Relaxed structures: Sc2BiO4Br

Films of Sc2BiO4Br with (101) faces were cut to different thicknesses. Each has the bulk's composition, and bare surfaces. Indices refer to the conventional cell of the ordered crystal (P4/mmm). The in-plane lattice was held at the bulk's, and all atoms relaxed.

The (101) surface of Sc2BiO4Br (P4/mmm), 3.6 Å film, relaxed in PBEsol (Quantum ESPRESSO):
8
Lattice="10.2828 0 0 0 3.8866 0 0 0 15.4783" pbc="T T F"
O 5.796 1.943 6.551
O 2.432 0 7.057
Sc 6.224 0 7.088
Br 8.811 0 7.739
Bi 3.67 1.943 7.739
Sc 1.116 0 8.391
O 4.908 0 8.421
O 1.544 1.943 8.927

The (101) surface of Sc2BiO4Br (P4/mmm), 7.2 Å film, relaxed in PBEsol (Quantum ESPRESSO):
16
Lattice="10.2828 0 0 0 3.8866 0 0 0 19.0821" pbc="T T F"
O 6.125 1.943 6.42
Sc 6.539 0 6.885
Br 9.187 0 7.085
O 2.668 0 7.613
Bi 3.878 1.943 7.799
O 5.424 0 8.428
Sc 1.02 0 8.681
O 1.565 1.943 9.101
O 4.304 1.943 9.981
Sc 4.849 0 10.401
O 0.445 0 10.654
Bi 1.991 1.943 11.283
O 3.2 0 11.469
Br 6.965 0 11.997
Sc 9.613 0 12.197
O 10.026 1.943 12.662

The (101) surface of Sc2BiO4Br (P4/mmm), 10.8 Å film, relaxed in PBEsol (Quantum ESPRESSO):
24
Lattice="10.2828 0 0 0 3.8866 0 0 0 22.6859" pbc="T T F"
O 6.006 1.943 6.373
Sc 6.405 0 6.843
Br 9.005 0 7.336
O 2.536 0 7.486
Bi 3.684 1.943 7.773
O 5.285 0 8.392
Sc 0.988 0 8.718
O 1.57 1.943 8.994
O 4.269 1.943 10.009
Sc 4.925 0 10.359
O 0.799 0 10.8
Br 7.34 0 11.343
Bi 2.199 1.943 11.343
O 3.599 0 11.886
Sc 9.755 0 12.327
O 0.128 1.943 12.677
O 2.828 1.943 13.692
Sc 3.409 0 13.968
O 9.396 0 14.294
Bi 0.713 1.943 14.913
O 1.862 0 15.2
Br 5.675 0 15.35
Sc 8.276 0 15.843
O 8.674 1.943 16.313
